Relaxed structures from a DFT study of the D023 Al3Zr(114) / 4 atomic planes of hcp Ru(0001) / D023 Al3Zr(114) junction

They can include metastable forms and reference structures, such as a clean host or a free molecule. Learned potentials proposed many of the starting structures, and made any amorphous part.

One of the parted halves (60 Al, 72 Ru and 20 Zr atoms), relaxed in r2SCAN with the first 32 atoms held:
152
Lattice="5.5338 0 0 -0.6761 20.8438 0 0 0 44" pbc="T T F"
Zr -0.048 2.588 6.5
Zr 2.38 13.01 6.5
Al 2.72 2.498 6.559
Al 1.257 5.105 6.555
Al 4.024 5.105 6.555
Zr 2.562 7.623 6.611
Al -0.207 7.713 6.552
Al 1.087 10.317 6.558
Al 3.855 10.315 6.553
Al -0.385 12.919 6.559
Al 0.919 15.527 6.555
Al 3.686 15.527 6.555
Zr -0.543 18.045 6.611
Al 2.222 18.135 6.552
Al 0.75 20.737 6.553
Al 3.516 20.739 6.558
Al 1.366 1.461 8.926
Al 4.135 1.46 8.921
Al -0.105 4.064 8.927
Zr 2.66 4.154 8.868
Al 1.198 6.671 8.923
Al 3.965 6.671 8.923
Al 2.502 9.279 8.92
Al 1.03 11.882 8.921
Al 3.795 11.883 8.926
Al 2.323 14.486 8.927
Zr -0.445 14.576 8.868
Al 0.86 17.093 8.923
Al 3.627 17.093 8.923
Al -0.603 19.701 8.92
Zr -0.264 9.189 8.979
Zr 2.165 19.611 8.979
Zr -0.143 5.744 11.209
Zr 2.244 16.174 11.225
Al 2.79 0.446 11.27
Al 1.332 3.035 11.267
Al 4.091 3.044 11.272
Al 2.626 5.616 11.296
Al 1.146 8.255 11.289
Al 3.915 8.253 11.281
Al -0.332 10.869 11.279
Al 0.941 13.471 11.278
Al 3.716 13.468 11.288
Al 5.012 16.046 11.323
Al 0.792 18.676 11.302
Al 3.562 18.678 11.304
Zr 0.025 0.331 11.383
Zr 2.439 10.756 11.386
Al -0.003 2.016 13.638
Al 1.318 4.608 13.623
Al 4.07 4.595 13.625
Al -0.184 7.158 13.648
Zr 2.574 7.312 13.585
Al 2.326 12.436 13.642
Al 0.852 15.041 13.645
Zr 4.944 17.744 13.645
Zr 2.763 1.937 13.709
Al 1.085 9.836 13.707
Al 3.845 9.824 13.67
Al 3.623 15.04 13.672
Al 2.179 17.628 13.669
Al 0.744 20.278 13.705
Al 3.52 20.275 13.701
Zr 5.09 12.341 13.75
Zr -0.279 8.785 15.912
Zr 2.142 19.296 15.95
Zr -0.004 3.534 15.999
Al 1.345 6.172 16.041
Al 4.089 6.154 16.016
Zr 2.176 13.947 16.02
Al 4.18 1.035 16.142
Al 2.776 3.587 16.108
Al 2.489 8.755 16.128
Al 4.935 14.005 16.149
Al 0.72 16.648 16.091
Al 3.567 16.66 16.098
Al 1.461 1.055 16.152
Al 0.836 11.408 16.186
Al 3.612 11.37 16.157
Al -0.622 19.353 16.161
Ru 2.999 5.193 18.128
Ru 0.092 0.528 18.224
Ru 1.556 2.832 18.245
Ru 4.237 2.816 18.241
Ru 0.227 5.22 18.173
Ru 1.663 7.543 18.21
Ru 4.449 7.527 18.198
Ru 3.287 9.882 18.238
Ru 2.113 16.779 18.191
Ru 2.86 0.497 18.257
Ru 0.501 9.905 18.264
Ru 1.994 12.185 18.274
Ru 4.735 12.208 18.287
Ru 0.643 14.486 18.285
Ru 3.494 14.506 18.288
Ru 4.883 16.763 18.314
Ru 0.739 19.043 18.301
Ru 3.557 19.044 18.299
Ru 1.483 1.291 20.337
Ru 4.264 1.288 20.342
Ru 0.176 3.627 20.306
Ru 2.936 3.627 20.321
Ru 1.64 5.939 20.281
Ru 4.393 5.935 20.294
Ru 0.349 8.262 20.334
Ru 3.115 8.268 20.308
Ru 1.865 10.592 20.376
Ru 4.63 10.6 20.351
Ru 0.579 12.916 20.379
Ru 3.354 12.921 20.388
Ru 2.036 15.218 20.397
Ru 4.804 15.233 20.448
Ru 0.724 17.514 20.393
Ru 3.467 17.513 20.39
Ru -0.619 19.833 20.388
Ru 2.146 19.827 20.398
Ru 1.55 2.863 22.438
Ru 4.323 2.865 22.432
Ru 0.247 5.185 22.419
Ru 3.012 5.181 22.421
Ru 1.722 7.489 22.429
Ru 4.481 7.491 22.425
Ru 0.104 0.549 22.48
Ru 2.87 0.554 22.472
Ru 0.442 9.814 22.46
Ru 3.21 9.812 22.46
Ru 1.923 12.132 22.493
Ru 4.691 12.131 22.494
Ru 0.63 14.447 22.518
Ru 3.38 14.448 22.517
Ru 2.075 16.76 22.515
Ru 4.84 16.769 22.522
Ru 0.752 19.074 22.501
Ru 3.516 19.073 22.5
Ru 1.484 1.311 24.507
Ru 4.254 1.311 24.506
Ru 0.17 3.622 24.469
Ru 2.938 3.623 24.472
Ru 1.632 5.921 24.467
Ru 4.395 5.926 24.467
Ru 0.34 8.23 24.477
Ru 3.096 8.232 24.478
Ru 1.823 10.545 24.516
Ru 4.587 10.546 24.511
Ru 0.533 12.867 24.541
Ru 3.298 12.865 24.541
Ru -0.636 19.843 24.536
Ru 2.133 19.843 24.531
Ru 2.001 15.2 24.564
Ru 4.765 15.193 24.557
Ru 0.689 17.516 24.557
Ru 3.449 17.517 24.558

One of the parted halves (60 Al and 20 Zr atoms), relaxed in r2SCAN with the first 32 atoms held:
80
Lattice="5.5338 0 0 -0.6761 20.8438 0 0 0 44" pbc="T T F"
Zr 1.182 8.607 33.841
Zr 3.611 19.029 33.841
Al 0.059 0.702 33.897
Al 2.825 0.702 33.897
Al 4.129 3.31 33.893
Al -0.111 5.914 33.899
Al 2.657 5.912 33.894
Al 3.951 8.516 33.9
Al -0.279 11.124 33.897
Al 2.487 11.124 33.897
Al 1.024 13.732 33.893
Al -0.448 16.334 33.894
Al 2.318 16.336 33.899
Al 0.846 18.938 33.9
Zr 1.364 3.22 33.952
Zr 3.793 13.642 33.952
Zr 3.891 10.173 36.209
Zr 0.786 20.595 36.209
Al 0 2.268 36.265
Al 2.767 2.268 36.265
Zr 4.072 4.786 36.32
Al 1.304 4.876 36.261
Al -0.168 7.478 36.262
Al 2.597 7.48 36.267
Al 1.125 10.082 36.268
Al -0.338 12.69 36.265
Al 2.429 12.69 36.265
Zr 0.967 15.208 36.32
Al 3.732 15.298 36.261
Al -0.508 17.902 36.267
Al 2.26 17.9 36.262
Al 3.554 20.504 36.268
Al -0.114 6.398 26.542
Al 2.669 6.379 26.539
Al -0.438 16.798 26.536
Al 2.314 16.821 26.544
Al 3.977 8.924 26.606
Al 0.872 19.345 26.606
Al 1.378 3.634 26.703
Al 3.807 14.061 26.7
Zr 4.137 3.87 26.812
Zr 1.03 14.292 26.81
Al 0.035 1.203 26.92
Al 2.862 1.173 26.922
Zr 1.209 8.934 26.915
Al -0.24 11.599 26.921
Al 2.467 11.627 26.921
Zr 3.639 19.356 26.914
Zr 1.301 5.44 29.078
Al 4.067 5.401 29.114
Al 2.621 7.944 29.087
Al -0.169 7.952 29.092
Al 0.959 15.822 29.112
Zr 3.727 15.862 29.08
Al -0.484 18.366 29.086
Al 2.26 18.374 29.092
Zr 1.474 0.064 29.248
Al 4.24 0.161 29.193
Al -0.006 2.792 29.19
Al 2.775 2.791 29.183
Zr 3.903 10.486 29.247
Al 1.136 10.585 29.193
Al -0.333 13.213 29.182
Al 2.421 13.215 29.19
Zr 4.008 7.04 31.423
Zr 0.903 17.462 31.422
Al 1.418 1.76 31.517
Al -0.049 4.339 31.531
Al 2.712 4.346 31.53
Al 1.243 6.923 31.539
Al -0.222 9.54 31.529
Al 2.545 9.539 31.529
Al 3.847 12.182 31.516
Al -0.393 14.768 31.53
Al 2.378 14.761 31.531
Al 3.671 17.345 31.539
Al -0.561 19.96 31.529
Al 2.206 19.962 31.53
Zr 4.186 1.631 31.619
Zr 1.081 12.053 31.62
